Relaxed point defects in GeS (Pnma)

Each is one defect in a periodic cell, named by the atoms that it adds and removes. Nearby atoms may have rearranged, and its site needn't be the most stable one. Unless it was free, the lattice is the bulk crystal's, which may come from another functional.

One interstitial Ge atom (Ge49S48, charge +2), relaxed in r2SCAN+rVV10:
97
Lattice="0 7.2405 -5.6103 0 -7.2405 -5.6103 -24.7034 0 0" pbc="T T T"
Ge -17.617 0.9 -10.479
S -19.222 -0.906 -10.173
S -9.988 0.904 -10.111
S -6.673 -0.858 -9.357
S -21.978 -2.719 -9.11
S -21.978 0.905 -9.111
Ge -4.895 0.908 -9.036
S -13.84 -2.721 -8.802
S -13.815 0.899 -8.811
Ge -23.529 -0.9 -8.671
Ge -23.529 2.719 -8.673
Ge -15.451 -0.898 -8.519
Ge -15.453 2.701 -8.519
Ge -1.058 -2.722 -8.399
Ge -1.062 0.902 -8.371
Ge -9.478 -2.716 -7.893
S -2.661 -0.893 -7.945
S -2.663 2.71 -7.945
Ge -19.49 -4.528 -7.703
Ge -19.495 -0.907 -7.7
Ge -9.565 0.909 -7.658
Ge -19.496 2.712 -7.705
S -11.081 -4.503 -7.541
S -11.084 -0.937 -7.489
S -11.088 2.762 -7.491
S -17.88 -2.712 -7.352
S -17.88 4.521 -7.352
S -17.882 0.905 -7.348
Ge -6.924 -4.462 -7.12
Ge -7.098 -0.879 -6.905
Ge -7.104 2.687 -6.914
S -5.45 0.906 -6.662
S -5.465 4.475 -6.661
S -5.437 -2.648 -6.65
S -23.259 -4.532 -6.296
S -23.267 -0.91 -6.299
S -23.264 2.712 -6.3
S -23.261 6.334 -6.297
Ge -21.648 -6.339 -5.966
S -15.138 -4.517 -6.029
Ge -21.653 -2.713 -5.965
S -15.138 -0.895 -6.032
Ge -21.659 0.902 -5.968
S -15.136 2.698 -6.031
Ge -21.655 4.524 -5.965
S -15.14 6.321 -6.027
Ge -13.584 -6.335 -5.582
Ge -13.623 -2.693 -5.56
Ge -13.573 0.904 -5.558
Ge -13.623 4.504 -5.559
Ge -2.859 -4.514 -5.52
Ge -2.834 -0.914 -5.489
Ge -2.838 2.732 -5.493
Ge -2.859 6.33 -5.517
Ge -7.756 -6.32 -5.284
S -1.292 -6.329 -5.175
Ge -11.433 -4.39 -5.162
S -1.247 -2.717 -5.191
S -1.277 0.914 -5.167
S -1.249 4.537 -5.194
Ge -11.432 6.189 -5.164
Ge -11.341 -0.924 -5.091
Ge -11.347 2.722 -5.092
Ge -17.618 -2.719 -4.873
Ge -17.621 0.9 -4.869
Ge -17.618 4.519 -4.872
S -9.736 -2.726 -4.72
S -9.744 0.909 -4.737
S -9.74 4.534 -4.726
S -19.222 -4.527 -4.564
S -19.225 -0.905 -4.562
S -19.225 2.711 -4.563
Ge -5.038 -2.681 -4.27
Ge -5.046 4.498 -4.283
S -6.656 -0.872 -3.878
S -6.652 2.703 -3.878
S -6.667 -4.56 -3.744
Ge -4.974 0.909 -3.692
S -21.975 -2.714 -3.5
S -21.986 0.906 -3.504
S -13.841 -2.724 -3.192
S -13.835 0.897 -3.184
Ge -23.527 -0.905 -3.056
Ge -23.53 2.721 -3.053
Ge -15.462 -0.909 -2.896
Ge -15.463 2.71 -2.896
Ge -1.061 -2.709 -2.786
Ge -1.063 0.903 -2.756
S -2.653 -0.912 -2.359
S -2.649 2.729 -2.362
Ge -9.477 -2.713 -2.277
Ge -9.562 0.907 -2.301
Ge -19.489 -0.908 -2.089
S -11.078 -0.923 -1.932
S -17.873 0.904 -1.737
Ge -6.945 -0.955 -1.514
S -5.312 0.914 -1.227

One interstitial Ge atom (Ge49S48, charge +1, atomic moments summing to 0.5 μB), relaxed in r2SCAN+rVV10:
97
Lattice="0 7.2405 -5.6103 0 -7.2405 -5.6103 -24.7034 0 0" pbc="T T T"
Ge -17.607 0.9 -10.485
S -19.214 -0.908 -10.171
S -10.045 0.883 -10.059
S -6.674 -0.877 -9.37
S -21.967 -2.713 -9.101
S -21.973 0.906 -9.102
Ge -4.921 0.918 -9.086
S -13.844 -2.737 -8.814
S -13.805 0.894 -8.823
Ge -23.529 -0.9 -8.666
Ge -23.529 2.723 -8.665
Ge -15.44 -0.905 -8.523
Ge -15.448 2.691 -8.522
Ge -1.063 -2.711 -8.384
Ge -1.066 0.908 -8.361
Ge -9.456 -2.725 -7.886
S -2.652 -0.892 -7.94
S -2.658 2.717 -7.938
Ge -19.501 -4.528 -7.705
Ge -19.504 -0.909 -7.703
Ge -19.505 2.71 -7.706
Ge -9.553 0.903 -7.596
S -11.024 -4.534 -7.524
S -11.077 -0.983 -7.478
S -11.081 2.795 -7.485
S -17.887 -2.713 -7.35
S -17.893 0.903 -7.349
S -17.887 4.519 -7.35
Ge -6.982 -4.493 -7.142
Ge -7.089 -0.869 -6.88
Ge -7.104 2.688 -6.936
S -5.469 -2.669 -6.676
S -5.428 0.914 -6.708
S -5.506 4.499 -6.697
S -23.259 -4.529 -6.287
S -23.264 -0.908 -6.287
S -23.261 2.715 -6.286
S -23.26 6.336 -6.285
Ge -21.65 -6.336 -5.955
S -15.146 -4.53 -6.038
Ge -21.653 -2.713 -5.951
S -15.141 -0.891 -6.043
Ge -21.658 0.905 -5.957
S -15.148 2.678 -6.042
Ge -21.652 4.527 -5.951
S -15.145 6.324 -6.038
Ge -13.58 -6.341 -5.598
Ge -13.617 -2.697 -5.581
Ge -13.563 0.901 -5.578
Ge -13.618 4.497 -5.581
Ge -2.866 -4.503 -5.498
Ge -2.851 -0.906 -5.466
Ge -2.85 2.743 -5.469
Ge -2.865 6.334 -5.499
Ge -7.808 -6.35 -5.159
S -1.291 -6.322 -5.159
Ge -11.421 -4.395 -5.157
S -1.253 -2.709 -5.178
S -1.253 4.545 -5.177
Ge -11.442 6.179 -5.166
Ge -11.322 -0.929 -5.092
S -1.275 0.925 -5.133
Ge -11.327 2.716 -5.095
Ge -17.611 -2.719 -4.873
Ge -17.613 0.9 -4.872
Ge -17.61 4.518 -4.872
S -9.73 0.904 -4.772
S -9.72 -2.733 -4.708
S -9.737 4.539 -4.719
S -19.214 -4.528 -4.562
S -19.22 -0.908 -4.559
S -19.219 2.714 -4.561
Ge -5.012 -2.656 -4.307
Ge -5.045 4.491 -4.326
S -6.648 -0.87 -3.957
S -6.668 2.716 -3.93
S -6.664 -4.531 -3.775
Ge -5.018 0.921 -3.734
S -21.967 -2.709 -3.49
S -21.98 0.906 -3.491
S -13.848 -2.722 -3.204
S -13.827 0.893 -3.197
Ge -23.531 2.724 -3.052
Ge -23.532 -0.901 -3.05
Ge -15.459 -0.908 -2.904
Ge -15.462 2.697 -2.904
Ge -1.067 -2.71 -2.775
Ge -1.047 0.912 -2.739
Ge -9.453 -2.718 -2.266
S -2.639 -0.9 -2.345
Ge -9.464 0.9 -2.264
S -2.638 2.73 -2.343
Ge -19.501 -0.911 -2.091
S -11.02 -0.907 -1.915
S -17.89 0.904 -1.738
Ge -7.006 -0.915 -1.55
S -5.377 0.913 -1.274

Ge in place of one S atom (Ge49S47, charge -2), loosely relaxed in r2SCAN+rVV10:
96
Lattice="0 7.2405 -5.6103 0 -7.2405 -5.6103 -24.7034 0 0" pbc="T T T"
S -19.196 -0.888 -10.238
S -6.845 -0.907 -9.401
Ge -5.246 -2.714 -9.059
Ge -5.233 0.903 -9.065
S -21.99 -2.721 -9.047
S -13.675 -2.694 -8.974
S -22.002 0.911 -9.044
S -13.76 0.92 -9.003
Ge -15.327 -0.913 -8.677
Ge -15.434 2.712 -8.732
Ge -23.546 -0.899 -8.601
Ge -23.567 2.718 -8.596
Ge -1.116 -2.723 -8.214
Ge -9.38 0.913 -8.154
Ge -1.119 0.9 -8.214
Ge -9.405 -2.7 -8.125
Ge -19.477 -0.934 -7.805
S -10.998 -0.878 -7.827
S -2.699 -0.907 -7.783
Ge -19.467 2.714 -7.78
S -10.994 2.719 -7.834
S -2.694 2.717 -7.783
S -17.89 0.884 -7.466
S -17.886 4.549 -7.464
S -17.859 -2.719 -7.422
S -5.538 -2.709 -6.595
S -5.531 0.908 -6.601
S -5.533 4.52 -6.599
Ge -7.164 -0.906 -6.262
Ge -7.158 2.716 -6.267
Ge -7.166 6.342 -6.262
S -23.281 -4.529 -6.225
S -15.072 -4.527 -6.196
Ge -7.184 -4.52 -6.239
S -15.043 -0.958 -6.215
S -23.268 -0.902 -6.219
S -23.283 2.71 -6.22
Ge -15.33 2.714 -6.157
S -23.27 6.325 -6.219
S -15.038 6.392 -6.215
Ge -21.638 -6.341 -5.902
Ge -21.636 -2.708 -5.897
Ge -21.642 0.902 -5.906
Ge -21.646 4.527 -5.905
Ge -13.487 -6.292 -5.758
Ge -13.492 -2.751 -5.76
Ge -13.57 0.957 -5.752
Ge -13.574 4.478 -5.764
Ge -11.188 -4.527 -5.391
Ge -11.326 -0.828 -5.441
Ge -11.281 2.709 -5.449
Ge -11.329 6.25 -5.439
Ge -2.996 -4.526 -5.312
Ge -3.002 -0.904 -5.312
Ge -2.998 2.714 -5.311
Ge -3 6.335 -5.312
Ge -17.38 0.999 -5.069
Ge -17.385 4.419 -5.067
S -9.617 -6.335 -4.998
S -1.38 -6.334 -4.999
S -9.615 -2.714 -5
S -1.381 -2.709 -4.999
S -9.669 0.916 -4.983
S -1.381 0.908 -4.998
S -9.666 4.517 -4.983
S -1.381 4.528 -4.998
Ge -17.581 -6.351 -4.94
Ge -17.587 -2.701 -4.937
S -19.043 2.711 -4.652
S -19.195 -4.526 -4.621
S -19.203 -0.919 -4.63
S -6.831 -4.526 -3.785
S -6.844 -0.906 -3.79
S -6.851 2.717 -3.788
Ge -5.233 -2.709 -3.452
S -22.004 -2.724 -3.431
S -13.763 -2.739 -3.393
S -21.992 0.906 -3.437
S -13.666 0.871 -3.359
Ge -5.25 0.911 -3.447
Ge -15.324 -0.897 -3.068
Ge -15.244 2.709 -3.143
Ge -23.55 -0.903 -2.991
Ge -23.554 2.718 -2.982
Ge -1.119 -2.719 -2.603
Ge -1.116 0.904 -2.605
Ge -9.383 -2.72 -2.544
Ge -9.405 0.893 -2.513
Ge -19.476 -0.884 -2.195
S -10.999 -0.924 -2.214
S -2.698 -0.903 -2.172
Ge -19.416 2.712 -2.184
S -10.99 2.72 -2.188
S -2.696 2.715 -2.171
S -17.862 0.909 -1.81
S -5.541 0.9 -0.983

Ge in place of one S atom (Ge49S47, charge -1, atomic moments summing to 0.6 μB), loosely relaxed in r2SCAN+rVV10:
96
Lattice="0 7.2405 -5.6103 0 -7.2405 -5.6103 -24.7034 0 0" pbc="T T T"
S -19.166 -0.906 -10.287
S -6.85 -0.905 -9.395
S -21.98 -2.72 -9.056
Ge -5.25 -2.715 -9.055
Ge -5.237 0.905 -9.057
S -21.979 0.903 -9.05
S -13.778 0.932 -8.979
S -13.667 -2.683 -8.936
Ge -15.33 -0.909 -8.65
Ge -15.461 2.711 -8.716
Ge -23.549 -0.904 -8.609
Ge -23.554 2.717 -8.605
Ge -1.115 -2.72 -8.219
Ge -1.116 0.901 -8.222
Ge -9.395 -2.696 -8.123
Ge -9.377 0.917 -8.137
Ge -19.459 -0.945 -7.84
S -10.999 -0.873 -7.818
S -2.69 -0.904 -7.782
Ge -19.487 2.712 -7.827
S -10.998 2.72 -7.818
S -2.69 2.717 -7.782
S -17.829 -2.725 -7.475
S -17.892 0.892 -7.495
S -17.89 4.54 -7.495
S -5.534 -2.712 -6.59
S -5.529 0.907 -6.593
S -5.529 4.523 -6.594
Ge -7.157 -0.903 -6.252
Ge -7.153 2.717 -6.26
Ge -7.158 6.341 -6.254
S -23.279 -4.529 -6.223
S -15.073 -4.529 -6.183
Ge -7.171 -4.521 -6.233
S -15.055 -0.955 -6.178
S -23.281 -0.907 -6.225
S -23.288 2.71 -6.224
S -23.282 6.331 -6.225
S -15.051 6.383 -6.179
Ge -15.277 2.711 -6.128
Ge -21.653 -6.34 -5.907
Ge -21.653 -2.71 -5.903
Ge -21.66 0.904 -5.912
Ge -21.662 4.526 -5.91
Ge -13.493 -6.294 -5.732
Ge -13.499 -2.751 -5.734
Ge -13.57 0.935 -5.697
Ge -13.571 4.495 -5.708
Ge -11.198 -4.526 -5.398
Ge -11.303 -0.854 -5.433
Ge -11.281 2.709 -5.438
Ge -11.304 6.272 -5.427
Ge -2.999 -4.526 -5.313
Ge -2.998 -0.905 -5.312
Ge -2.997 2.714 -5.312
Ge -2.997 6.334 -5.312
Ge -17.479 0.953 -5.081
Ge -17.485 4.469 -5.079
Ge -17.546 -6.333 -4.981
S -9.631 -6.335 -4.985
S -1.378 -6.332 -5
Ge -17.547 -2.722 -4.985
S -9.625 -2.714 -4.983
S -1.379 -2.712 -5
S -9.666 0.911 -4.975
S -1.378 0.908 -4.998
S -9.662 4.52 -4.975
S -1.377 4.527 -4.997
S -19.182 -4.525 -4.677
S -19.168 -0.903 -4.678
S -19.126 2.712 -4.685
S -6.835 -4.523 -3.78
S -6.848 -0.904 -3.784
S -6.859 2.717 -3.785
S -13.784 -2.755 -3.37
S -21.982 -2.716 -3.438
Ge -5.234 -2.707 -3.447
S -21.982 0.908 -3.447
Ge -5.251 0.915 -3.443
S -13.662 0.865 -3.321
Ge -15.231 2.712 -3.137
Ge -23.552 -0.897 -2.999
Ge -15.329 -0.901 -3.039
Ge -23.553 2.719 -2.991
Ge -1.115 -2.719 -2.611
Ge -1.115 0.903 -2.611
Ge -9.379 -2.723 -2.523
Ge -9.396 0.887 -2.512
Ge -19.462 -0.874 -2.23
S -11.001 -0.929 -2.205
S -2.689 -0.904 -2.172
Ge -19.414 2.71 -2.207
S -10.982 2.72 -2.183
S -2.691 2.716 -2.17
S -17.832 0.912 -1.86
S -5.535 0.904 -0.979
